Relaxed crystal structures

Li2TiVO5 (P4/nmm), relaxed in r2SCAN+U:
{"group": "P4/nmm", "origin": 2, "cell": {"a": 6.635, "c": 4.52}, "sites": [["Li", "4d", 0, 0, 0], ["Ti", "2b", 0.75, 0.25, 0.5], ["V", "2c", 0.25, 0.25, 0.3893], ["O", "2c", 0.25, 0.25, 0.7528], ["O", "8i", 0.25, 0.5302, 0.2597]]}

Sr2TiVO6 (I4/mmm), relaxed in r2SCAN+U:
{"group": "I4/mmm", "cell": {"a": 5.534, "c": 7.662}, "sites": [["Sr", "4d", 0, 0.5, 0.25], ["V", "2a", 0, 0, 0], ["Ti", "2b", 0, 0, 0.5], ["O", "4e", 0, 0, 0.2416], ["O", "8h", 0.2519, 0.2519, 0]]}

Ca2TiTcO6 (P21/c), relaxed in r2SCAN+U:
{"group": "P2_1/n", "cell": {"a": 5.387, "b": 5.511, "c": 7.682, "beta": 89.98}, "sites": [["Ca", "4e", 0.5104, 0.5482, 0.2503], ["Tc", "2c", 0, 0.5, 0], ["Ti", "2b", 0.5, 0, 0], ["O", "4e", 0.2068, 0.2031, 0.957], ["O", "4e", 0.2988, 0.7089, 0.9559], ["O", "4e", 0.4168, 0.977, 0.2471]]}

Sr2TiReO6 (I4/m), relaxed in r2SCAN+U:
{"group": "I4/m", "cell": {"a": 5.565, "c": 7.905}, "sites": [["Sr", "4d", 0, 0.5, 0.25], ["Re", "2a", 0, 0, 0], ["Ti", "2b", 0, 0, 0.5], ["O", "4e", 0, 0, 0.2518], ["O", "8h", 0.2786, 0.2259, 0]]}

Ba2TiReO6 (Fm-3m), relaxed in r2SCAN+U:
{"group": "Fm-3m", "cell": {"a": 8.04}, "sites": [["Ba", "8c", 0.25, 0.25, 0.25], ["Re", "4a", 0, 0, 0], ["Ti", "4b", 0.5, 0.5, 0.5], ["O", "24e", 0.2516, 0, 0]]}

Ca2TiReO6 (P21/c), relaxed in r2SCAN+U:
{"group": "P2_1/n", "cell": {"a": 5.393, "b": 5.523, "c": 7.7, "beta": 90.01}, "sites": [["Ca", "4e", 0.5102, 0.5483, 0.2502], ["Re", "2c", 0, 0.5, 0], ["Ti", "2b", 0.5, 0, 0], ["O", "4e", 0.2055, 0.2027, 0.9574], ["O", "4e", 0.2993, 0.7082, 0.9563], ["O", "4e", 0.4178, 0.9768, 0.2474]]}

Sr2TiMoO6 (I4/m), relaxed in r2SCAN+U:
{"group": "I4/m", "cell": {"a": 5.536, "c": 8.08}, "sites": [["Sr", "4d", 0, 0.5, 0.25], ["Mo", "2a", 0, 0, 0], ["Ti", "2b", 0, 0, 0.5], ["O", "4e", 0, 0, 0.2578], ["O", "8h", 0.2892, 0.2148, 0]]}

K2TiIrO6 (Fm-3m), relaxed in r2SCAN+U:
{"group": "Fm-3m", "cell": {"a": 7.784}, "sites": [["K", "8c", 0.25, 0.25, 0.25], ["Ir", "4a", 0, 0, 0], ["Ti", "4b", 0.5, 0.5, 0.5], ["O", "24e", 0.2475, 0, 0]]}

Ba2TiReO6 (P21/m), relaxed in r2SCAN+U:
{"group": "P2_1/m", "cell": {"a": 10.079, "b": 5.822, "c": 10.871, "beta": 110.82}, "sites": [["Ba", "2e", 0.0847, 0.25, 0.4146], ["Ba", "2e", 0.1625, 0.25, 0.0839], ["Ba", "2e", 0.5869, 0.25, 0.4201], ["Ba", "2e", 0.6651, 0.25, 0.0818], ["Ti", "2e", 0.1307, 0.25, 0.7528], ["Ti", "2e", 0.6177, 0.25, 0.7476], ["Re", "2e", 0.3738, 0.25, 0.7499], ["Re", "2e", 0.8741, 0.25, 0.7497], ["O", "2e", 0.3081, 0.25, 0.9067], ["O", "2e", 0.4394, 0.25, 0.5936], ["O", "2e", 0.8005, 0.25, 0.9007], ["O", "2e", 0.9482, 0.25, 0.5989], ["O", "4f", 0.0328, 0.0204, 0.8263], ["O", "4f", 0.2256, 0.018, 0.6706], ["O", "4f", 0.2846, 0.5212, 0.3262], ["O", "4f", 0.4779, 0.5185, 0.1708]]}

Pb2TiReO6 (C2/m), relaxed in r2SCAN+U:
{"group": "C2/m", "cell": {"a": 9.714, "b": 5.604, "c": 5.629, "beta": 125.34}, "sites": [["Pb", "4i", 0.2506, 0, 0.7533], ["Ti", "2a", 0, 0, 0], ["Re", "2d", 0, 0.5, 0.5], ["O", "4i", 0.2479, 0, 0.2843], ["O", "8j", 0.0194, 0.2489, 0.7715]]}

Pb2TiReO6 (Imma), relaxed in r2SCAN+U:
{"group": "Imma", "cell": {"a": 7.32, "b": 7.3, "c": 10.367}, "sites": [["Re", "4a", 0, 0, 0], ["Ti", "4c", 0.25, 0.25, 0.25], ["Pb", "4b", 0, 0, 0.5], ["Pb", "4d", 0.25, 0.25, 0.75], ["O", "4e", 0, 0.25, 0.9328], ["O", "4e", 0, 0.25, 0.3144], ["O", "16j", 0.1905, 0.055, 0.1238]]}

Pb2TiReO6 (Pmm2), relaxed in r2SCAN+U:
{"group": "Pmm2", "cell": {"a": 3.968, "b": 7.947, "c": 3.989}, "sites": [["Re", "1a", 0, 0, 0.015], ["Ti", "1b", 0, 0.5, 0.0348], ["Pb", "2h", 0.5, 0.2572, 0.5643], ["O", "1a", 0, 0, 0.5133], ["O", "1b", 0, 0.5, 0.5004], ["O", "1c", 0.5, 0, 0.0032], ["O", "1d", 0.5, 0.5, -0.0151], ["O", "2g", 0, 0.2546, -0.0018]]}
